Relaxed structures: P63/mmc Pt2B(0001) on Fm-3m MgO(100)

6 cells of Pt2B(0001) on 5 of MgO(100), with [11-20] along [011]; the film is strained by +1.2% and −2.6% in the plane and +0.9% along its normal. The learned potential PET-MAD placed the film on the substrate, for up to three pairs of terminations. DFT then relaxed up to 6 Å on each side of the interface, with the rest of the substrate held and the rest of the film rigid, and the same atoms of each slab alone.

The interface (18 B, 45 Mg, 45 O and 36 Pt atoms), relaxed in r2SCAN+rVV10:
144
Lattice="2.9591 0 0 0 14.7953 0 0 0 46.08" pbc="T T F"
Mg 2.956 0 6.628
O 1.477 1.479 6.612
Mg 2.956 2.959 6.628
O 1.477 4.438 6.612
Mg 2.956 5.918 6.628
O 1.477 7.398 6.612
Mg 2.956 8.877 6.628
O 1.477 10.357 6.612
Mg 2.956 11.836 6.628
O 1.477 13.316 6.612
O 2.956 -0.001 8.735
Mg 1.477 1.479 8.717
O 2.956 2.958 8.735
Mg 1.477 4.438 8.717
O 2.956 5.918 8.735
Mg 1.477 7.398 8.717
O 2.956 8.877 8.735
Mg 1.477 10.357 8.717
O 2.956 11.836 8.735
Mg 1.477 13.316 8.717
Mg 2.957 0 10.811
O 1.478 1.479 10.829
Mg 2.957 2.959 10.811
O 1.478 4.438 10.829
Mg 2.957 5.918 10.811
O 1.478 7.397 10.829
Mg 2.957 8.877 10.811
O 1.478 10.356 10.829
Mg 2.957 11.836 10.811
O 1.478 13.315 10.829
O 0 0 12.911
Mg 1.48 1.479 12.911
O 0 2.959 12.911
Mg 1.48 4.439 12.911
O 0 5.918 12.911
Mg 1.48 7.398 12.911
O 0 8.877 12.911
Mg 1.48 10.357 12.911
O 0 11.836 12.911
Mg 1.48 13.316 12.911
Mg 0 0 15.004
O 1.48 1.479 15.004
Mg 0 2.959 15.004
O 1.48 4.439 15.004
Mg 0 5.918 15.004
O 1.48 7.398 15.004
Mg 0 8.877 15.004
O 1.48 10.357 15.004
Mg 0 11.836 15.004
O 1.48 13.316 15.004
O 0 0 17.096
Mg 1.48 1.479 17.096
O 0 2.959 17.096
Mg 1.48 4.439 17.096
O 0 5.918 17.096
Mg 1.48 7.398 17.096
O 0 8.877 17.096
Mg 1.48 10.357 17.096
O 0 11.836 17.096
Mg 1.48 13.316 17.096
Mg 0.001 0 19.2
O 1.481 1.482 19.192
Mg 0.001 2.956 19.2
O 1.481 4.45 19.201
Mg 0.002 5.916 19.195
O 1.482 7.396 19.2
Mg 0.002 8.878 19.196
O 1.481 10.344 19.2
Mg 0.001 11.838 19.2
O 1.481 13.315 19.191
O 0.002 0.002 21.299
Mg 1.482 1.48 21.302
O 0.003 2.964 21.286
Mg 1.483 4.434 21.306
O 0.004 5.945 21.33
Mg 1.484 7.395 21.289
O 0.004 8.844 21.329
Mg 1.482 10.36 21.305
O 0.002 11.831 21.282
Mg 1.482 13.314 21.301
O 1.483 1.494 23.401
Mg 0.005 2.959 23.416
O 1.484 4.435 23.373
O 1.482 10.355 23.363
Mg 0.005 11.837 23.416
O 1.483 13.305 23.39
Mg 0.001 14.793 23.431
Mg 0.006 5.878 23.456
Mg 0.004 8.914 23.453
O 1.492 7.39 23.6
Pt 1.546 7.346 26.039
Pt 1.571 2.379 26.185
Pt 0.077 4.893 26.226
Pt 0.08 9.791 26.226
Pt 1.567 12.234 26.204
Pt 0.089 14.71 26.309
B 0.067 8.111 27.517
B 1.572 0.705 27.635
B 0.079 3.165 27.571
B 1.561 5.623 27.572
B 1.565 10.579 27.599
B 0.081 13.026 27.623
Pt 1.549 7.314 28.908
Pt 1.553 2.373 29.029
Pt 0.076 4.826 29.04
Pt 0.084 9.784 29.041
Pt 1.563 12.247 29.048
Pt 0.089 14.703 29.084
Pt 1.577 0.64 31.418
Pt 0.098 3.106 31.418
Pt 1.577 5.572 31.418
Pt 0.098 8.038 31.418
Pt 1.577 10.504 31.418
Pt 0.098 12.97 31.418
B 1.579 2.316 32.816
B 0.099 4.782 32.816
B 1.579 7.247 32.816
B 0.099 9.713 32.816
B 1.579 12.179 32.816
B 0.099 14.645 32.816
Pt 1.578 0.639 34.216
Pt 0.099 3.105 34.216
Pt 1.578 5.571 34.216
Pt 0.099 8.037 34.216
Pt 1.578 10.503 34.216
Pt 0.099 12.968 34.216
Pt 1.575 2.335 36.603
Pt 0.096 4.801 36.603
Pt 1.575 7.266 36.603
Pt 0.096 9.732 36.603
Pt 1.575 12.198 36.603
Pt 0.096 14.664 36.603
B 1.574 0.659 38.066
B 0.094 3.125 38.066
B 1.574 5.591 38.066
B 0.094 8.057 38.066
B 1.574 10.523 38.066
B 0.094 12.989 38.066
Pt 1.571 2.334 39.424
Pt 0.092 4.8 39.424
Pt 1.571 7.266 39.424
Pt 0.092 9.731 39.424
Pt 1.571 12.197 39.424
Pt 0.092 14.663 39.424

The strained slab of P63/mmc Pt2B(0001) alone (18 B and 36 Pt atoms), relaxed in r2SCAN+rVV10:
54
Lattice="2.9591 0 0 0 14.7953 0 0 0 26.88" pbc="T T F"
Pt 1.597 2.38 6.821
Pt 0.12 4.845 6.821
Pt 1.598 7.311 6.821
Pt 0.116 9.777 6.821
Pt 1.594 12.244 6.821
Pt 0.115 14.71 6.821
B 1.592 0.691 8.193
B 0.113 3.157 8.193
B 1.594 5.623 8.194
B 0.113 8.088 8.193
B 1.592 10.555 8.193
B 0.112 13.02 8.193
Pt 1.585 2.364 9.658
Pt 0.102 4.83 9.658
Pt 1.583 7.296 9.658
Pt 0.106 9.762 9.658
Pt 1.588 12.227 9.658
Pt 0.108 14.693 9.658
Pt 1.593 0.655 12.042
Pt 0.113 3.121 12.042
Pt 1.593 5.587 12.042
Pt 0.113 8.052 12.042
Pt 1.593 10.518 12.042
Pt 0.113 12.984 12.042
B 1.594 2.33 13.441
B 0.115 4.796 13.441
B 1.594 7.262 13.441
B 0.115 9.727 13.441
B 1.594 12.193 13.441
B 0.115 14.659 13.441
Pt 1.594 0.653 14.84
Pt 0.115 3.119 14.84
Pt 1.594 5.585 14.84
Pt 0.115 8.051 14.84
Pt 1.594 10.517 14.84
Pt 0.115 12.983 14.84
Pt 1.591 2.349 17.228
Pt 0.111 4.815 17.228
Pt 1.591 7.28 17.228
Pt 0.111 9.746 17.228
Pt 1.591 12.212 17.228
Pt 0.111 14.678 17.228
B 1.59 0.673 18.691
B 0.11 3.139 18.691
B 1.59 5.605 18.691
B 0.11 8.071 18.691
B 1.59 10.537 18.691
B 0.11 13.003 18.691
Pt 1.587 2.348 20.048
Pt 0.108 4.814 20.048
Pt 1.587 7.28 20.048
Pt 0.108 9.745 20.048
Pt 1.587 12.211 20.048
Pt 0.108 14.677 20.048
